Relaxed structures from a DFT study of interstitial H near the interface of amorphous HfO2 on amorphous SiO2

They can include metastable forms and reference structures, such as a clean host or a free molecule. Learned potentials proposed many of the starting structures, and made any amorphous part.

A periodic cell (HHf80O300Si70, charge -1), relaxed in HSE06:
451
Lattice="11 11 0 -11 11 0 0 0 24.3671" pbc="T T T"
O 7.047 14.656 0.039
Hf -2.931 7.313 0.12
O -4.218 14.37 0.084
Hf 4.529 7.028 0.179
Hf -7.64 10.656 0.242
Si -3.014 13.277 0.203
Si 8.012 13.347 0.15
Hf -3.132 18.266 0.246
Hf 3.219 10.656 0.394
O 1.165 3.147 0.513
O 0.837 8.552 0.488
O 1.129 14.307 0.533
Hf -6.601 7.488 0.931
O 7.051 12.226 0.894
O 6.138 8.058 1.027
O -3.857 12.098 0.976
O 1.048 19.596 0.971
O -1.695 2.739 1.083
Hf -0.378 4.577 1.115
O -1.742 13.801 1.096
Hf -0.453 15.599 1.142
O -4.692 8.015 1.24
Hf -0.201 10.196 1.163
O 1.412 11.364 1.249
O -2.269 5.749 1.376
O -1.941 8.678 1.383
O -9.254 11.223 1.41
O -2.094 19.557 1.396
Hf -3.683 10.013 1.509
Hf 7.217 10.046 1.461
O -2.377 16.759 1.523
Hf -0.117 21.499 1.601
O -7.338 9.281 1.827
O -6.914 11.893 1.821
O 3.058 9.341 2.028
O -1.776 11.126 2.025
O 8.97 11.055 2.035
O 3.904 11.823 1.953
Hf -8.619 13.154 2.001
Hf 2.246 13.182 2.082
O 0.642 5.895 2.199
O 3.578 6.615 2.151
O 0.555 16.942 2.227
O 4.268 14.299 2.432
O 3.384 17.693 2.449
O -6.808 14.37 2.474
Hf -5.295 12.918 2.683
Hf 5.659 12.886 2.696
O 0.071 1.241 2.931
Hf 1.872 7.705 2.936
O 0.268 9.087 2.893
O 5.783 10.739 2.923
O -5.12 10.773 2.923
O 7.355 13.974 2.948
O -3.564 13.958 3.006
Hf -1.829 1.848 3.101
Hf -3.137 4.945 3.096
Hf -1.703 12.868 3.127
O 0.318 12.865 3.114
Hf 1.535 18.685 3.081
O 0.057 20.186 3.117
O -1.196 4.126 3.178
O 1.958 14.908 3.175
O -1.143 15.122 3.237
O 1.432 3.419 3.268
O 7.432 9.053 3.293
O -3.367 9.164 3.321
Hf -3.076 15.917 3.295
Hf -1.557 8.297 3.433
Hf -1.761 19.259 3.419
O -5.07 5.459 3.517
Hf -7.278 10.466 3.462
Hf 4.047 5.15 3.562
Hf 3.672 10.468 3.577
Hf 3.831 15.964 3.577
O -4.975 16.492 3.653
O -8.422 12.082 3.862
O 2.529 12.061 3.979
Hf 0.397 5.05 4.213
O -2.695 6.65 4.185
O -8.292 8.812 4.336
Hf 0.45 16.02 4.259
O 2.261 5.971 4.386
O -0.097 7.093 4.401
O -2.785 11.572 4.362
O 8.109 11.566 4.363
O -2.66 17.643 4.386
O -0.114 18.097 4.356
O 2.791 8.675 4.473
O -5.63 12.671 4.596
O 5.321 12.653 4.634
O 2.173 17.057 4.644
Hf -4.332 10.108 4.825
Hf 1.092 1.979 4.9
Hf 6.648 10.056 4.861
O -1.049 2.295 5.117
Hf 1.072 12.872 5.103
O -6.339 10.172 5.176
O -1.039 13.246 5.246
O -7.104 14.885 5.24
O -3.389 4.407 5.343
O -1.684 9.051 5.341
O 4.676 10.145 5.273
O 3.911 14.9 5.327
O -1.8 20.069 5.319
O -4.873 8.193 5.366
Hf -4.469 6.235 5.479
O 4.473 6.271 5.536
O 6.144 8.136 5.507
O -3.324 15.399 5.472
O 4.49 17.302 5.551
O 1.282 3.9 5.691
O -10.732 11.172 5.653
O 1.29 14.814 5.684
Hf -4.461 17.193 5.732
O 0.277 11.107 5.788
O -0.824 5.25 5.945
O -0.779 16.272 5.997
Hf 4.111 8.332 6.133
Hf -6.899 8.354 6.066
Hf -1.828 11.325 6.121
Hf 9.176 11.332 6.059
Hf -1.152 7.24 6.201
Hf -1.169 18.264 6.18
Hf -6.571 13.214 6.281
Hf 4.447 13.202 6.348
Hf -1.965 3.623 6.48
Hf 2.757 5.132 6.487
O -8.595 12.662 6.549
Hf 2.766 16.164 6.548
Hf -1.862 14.603 6.601
O 7.287 10.638 6.705
O -3.726 10.658 6.677
O 2.448 12.622 6.68
O -2.989 6.71 6.966
O 0.45 7.976 7.147
O 8.366 12.829 7.128
O -2.921 17.752 7.075
O 0.45 19.033 7.104
O -2.647 12.837 7.186
Hf 0.818 21.076 7.179
O -8.236 9.695 7.284
O 3.149 6.977 7.414
O 2.731 9.678 7.397
Hf 0.767 10.003 7.365
O 3.156 18.007 7.432
O -6.131 11.568 7.49
O 4.876 11.556 7.557
O -5.113 13.89 7.554
O 5.916 13.872 7.602
O 9.813 10.315 7.737
O -5.938 8.728 7.832
O -1.255 10.31 7.823
O 3.42 3.693 7.87
O 5.06 8.722 7.92
O 3.42 14.686 7.942
O 0.031 3.024 7.965
O 1.256 5.475 7.988
O 0.038 14.064 7.987
O 1.257 16.497 8.004
O -5.153 16.774 8.054
O -5.224 5.739 8.154
Hf -4.27 11.994 8.215
Hf 6.767 11.962 8.22
Hf 1.832 2.236 8.446
O -2.178 4.258 8.396
Hf 1.845 13.228 8.54
O -2.177 15.237 8.515
O -10.087 11.437 8.653
Hf 1.704 7.357 8.777
O 0.838 11.478 8.751
Hf 1.666 18.404 8.759
Hf -3.23 6.006 8.876
Hf -6.991 10.319 8.882
Hf 4.023 10.313 8.952
Hf -3.195 17.031 8.957
Hf -0.182 4.607 9.18
O -1.228 6.478 9.239
Hf -5.896 15.005 9.192
Hf 5.111 15.001 9.242
Hf -0.153 15.631 9.249
Hf -6.102 7.353 9.288
O -1.202 17.481 9.281
Hf 4.918 7.363 9.367
O 0.445 8.921 9.533
O 3.322 12.244 9.538
O -7.664 12.26 9.464
O -7.822 8.484 9.617
O -4.927 10.433 9.552
O 6.096 10.428 9.595
O 8.434 12.092 9.63
O 0.421 19.925 9.572
O 3.201 8.447 9.686
Hf 10.111 10.785 9.703
O -2.581 12.132 9.656
O -4.065 7.589 9.759
O 6.946 7.588 9.829
Hf -0.956 10.842 9.78
O 3.797 5.771 9.901
O 3.787 16.788 9.944
O -5.03 13.206 10.003
O 5.962 13.183 10.066
O 1.396 3.526 10.241
O -4.082 4.587 10.161
O -4.142 15.625 10.17
O 1.392 14.527 10.296
O 1.077 6.249 10.478
O 1.072 17.259 10.48
O -1.937 9.252 10.641
O 9.074 9.27 10.646
Hf -3.015 13.929 10.558
Hf 7.974 13.872 10.579
O -1.155 3.658 10.839
Hf -0.579 7.666 10.861
Hf -3.96 9.329 10.948
O -1.144 14.692 10.904
Hf -0.575 18.677 10.894
Hf 7.068 9.359 10.995
O -7.008 14.625 10.972
O 3.99 14.625 11.02
O -0.147 0.885 11.111
O -7.117 10.567 11.242
O -0.205 11.902 11.216
O -5.881 8.322 11.266
O 5.144 8.333 11.332
O 3.901 10.568 11.297
Hf -6.805 12.647 11.339
Hf 2.601 5.049 11.431
Hf 4.209 12.653 11.407
Hf 2.608 16.067 11.441
Hf 0.292 2.601 11.848
O -1.977 6.629 11.911
Hf 0.285 13.615 11.931
O -2.015 17.662 11.911
O -3.66 10.869 12.117
Si -6.812 9.299 12.187
O 7.339 10.889 12.173
Si 4.206 9.306 12.252
O -8.613 12.882 12.316
O 2.383 12.87 12.382
O -3.158 13.422 12.412
O 7.86 13.425 12.449
O 0.374 7.953 12.545
O 0.379 18.909 12.576
O 1.021 4.345 12.929
O -3.726 8.19 12.949
O -5.57 12.539 12.855
O 5.442 12.563 12.928
O 3.495 5.894 13.001
O 7.298 8.248 13.013
O -8.046 8.703 13.042
Si -4.008 12.165 12.999
O 1.042 15.354 12.995
O 3.493 16.917 12.991
O 2.977 8.702 13.109
Si 7.005 12.183 13.064
Si -2.571 7.065 13.318
Si -2.581 18.081 13.335
O -5.766 9.729 13.386
O 5.237 9.762 13.454
O 0.342 1.917 13.744
Si -9.133 12.44 13.819
O 0.34 12.924 13.817
Si 1.86 12.428 13.886
O -8.998 10.873 14.008
Si 0.085 7.64 14.089
Si -4.814 8.657 14.118
O 1.991 10.86 14.08
O -3.275 16.876 14.145
Si 0.087 18.636 14.126
O -3.267 5.887 14.17
Si 6.196 8.693 14.178
O -1.361 4.164 14.258
O -1.518 7.834 14.287
O -1.329 15.187 14.281
O -1.516 18.814 14.317
Si 0.236 4.575 14.378
Si 4.346 6.058 14.36
O -5.629 7.309 14.408
O 5.39 7.322 14.392
Si -8.662 9.372 14.398
Si 0.264 15.595 14.44
Si 4.317 17.059 14.36
Si 2.346 9.36 14.465
O -3.575 11.892 14.533
O 0.426 6.156 14.586
O 7.464 11.918 14.592
O -5.91 15.63 14.591
O 5.047 15.629 14.61
O 0.455 17.174 14.66
O -8.184 13.181 14.875
O 0.997 19.676 14.948
O 1.003 8.632 14.962
O 2.793 13.164 14.957
Si -2.595 4.773 15.141
Si -2.587 15.785 15.129
O -3.921 9.361 15.266
O 7.055 9.408 15.348
O -7.592 9.343 15.611
O 3.4 9.341 15.694
Si -3.354 10.847 15.715
O -3.752 14.805 15.71
O 3.445 17.326 15.717
O -3.799 3.852 15.756
O 0.723 3.898 15.759
O 3.546 6.329 15.763
Si 7.631 10.892 15.805
O 0.71 14.939 15.848
Si -5.363 14.935 15.951
Si 5.584 14.953 15.985
O -1.827 10.967 16.263
O -6.052 13.501 16.278
O 4.923 13.51 16.329
O -1.853 5.445 16.404
O 9.154 10.958 16.381
Si -7.599 13.039 16.37
Si 3.383 13.029 16.45
O -1.909 16.523 16.39
O 0.293 1.484 16.879
O -7.901 11.559 16.914
O 0.267 12.504 16.855
O -4.24 11.242 16.993
O 6.72 11.366 17.047
O 3.118 11.549 17.014
Si 0.898 3.002 17.083
Si -7.656 9.989 17.092
Si 0.871 14.001 17.146
Si 4.327 6.272 17.194
Si 3.376 9.976 17.184
O -5.82 15.882 17.2
O 5.038 15.889 17.212
Si 4.147 17.255 17.181
O 2.499 2.971 17.339
O -5.763 7.421 17.444
O 5.452 7.419 17.409
O 2.468 13.955 17.419
Si -1.009 11.702 17.461
Si 10.015 11.716 17.537
O -6.292 9.903 17.884
Si -2.1 5.761 17.958
O -8.675 9.129 18.008
O 4.755 9.894 17.962
Si -2.043 16.757 17.969
O -3.46 6.552 18.11
O 2.401 9.095 18.12
Si -4.832 10.396 18.21
O -1.8 1.882 18.332
Si 6.181 10.502 18.284
O -1.851 12.816 18.321
O 3.02 17.526 18.314
O -3.249 17.71 18.307
O 0.181 3.588 18.413
O 3.252 6.53 18.367
O -0.883 6.651 18.492
O 7.1 9.191 18.513
O -0.589 10.58 18.548
O 0.123 14.512 18.497
O -0.695 17.448 18.511
Si -4.606 7.532 18.568
Si 6.536 7.673 18.591
O -4.012 9.042 18.565
O 10.416 10.648 18.692
O -2.346 15.357 18.707
O -2.27 4.406 18.804
Si -1.245 3.208 19.096
Si 2.66 7.842 19.137
Si -1.353 14.16 19.094
Si 2.561 18.91 19.062
O -4.886 11.358 19.474
O 6.065 11.414 19.592
O 1.241 7.45 19.712
O 1.192 18.654 19.826
Si -0.319 7.229 19.877
Si -0.338 18.21 19.881
O -5.127 7.079 20.035
O 5.958 7.34 20.058
Si 9.861 10.139 20.134
Si -1.001 10.234 20.076
O -1.249 19.531 20.095
O -7.368 8.347 20.206
O -1.035 8.635 20.249
O 3.583 8.26 20.398
O -2.444 10.853 20.441
O 8.444 10.805 20.498
O -1.126 3.051 20.718
Si -3.871 11.553 20.688
Si 7.14 11.728 20.74
O 7.471 13.293 20.651
O -1.389 14.053 20.727
O -3.78 13.144 20.878
O -0.561 6.158 21.071
Si -6.286 7.516 21.083
O 0.097 10.906 21.059
O -0.548 17.191 21.122
Si 4.974 7.96 21.193
O -0.11 21.562 21.308
H 3.295 5.54 21.35
Si -2.466 2.995 21.639
O 5.594 9.36 21.711
Si -2.675 13.957 21.718
O 3.934 17.252 21.725
O -3.086 4.425 22.05
O -4.557 10.911 21.979
O -5.566 8.466 22.198
O 6.585 11.552 22.239
O -3.324 15.364 22.217
O 2.39 3.618 22.461
O 4.87 7.08 22.506
O 1.09 7.422 22.547
O -5.945 15.089 22.527
Si 3.553 4.765 22.559
Si -0.305 6.523 22.631
Si 0.515 11.251 22.573
O 1.069 12.787 22.618
O 5.263 15.203 22.581
O 0.795 1.562 22.703
Si -0.582 17.566 22.694
Si -10.671 11.021 22.775
O 2.639 15.044 22.782
Si 3.921 16.076 22.867
O 0.719 18.556 22.899
Si -4.818 9.689 22.96
O 1.786 10.183 22.97
Si 6.181 10.175 22.971
O 8.677 13.139 23.025
O -1.967 18.28 23.041
Si -4.281 4.627 23.136
O -2.402 13.082 23.071
O -1.519 7.412 23.155
O -9.308 10.096 23.17
Si -4.574 15.449 23.278
Si 1.821 2.534 23.474
Si 1.672 8.558 23.498
O -0.191 5.265 23.644
O -4.263 6.155 23.585
Si 1.973 13.773 23.557
O -0.584 10.864 23.655
O -0.431 16.306 23.695
O -3.476 9.288 23.772
O 7.42 9.514 23.788
Si 1.576 19.524 23.816
O -7.81 8.403 23.892
O 3.43 5.449 24.02
O 3.224 8.514 23.954
O 10.389 10.698 24.009
O -7.968 12.659 24.101
O -4.628 16.838 24.116
O -5.733 10.261 24.168
O 5.119 10.492 24.155
O 3.05 12.823 24.292
O 4.007 16.793 24.302
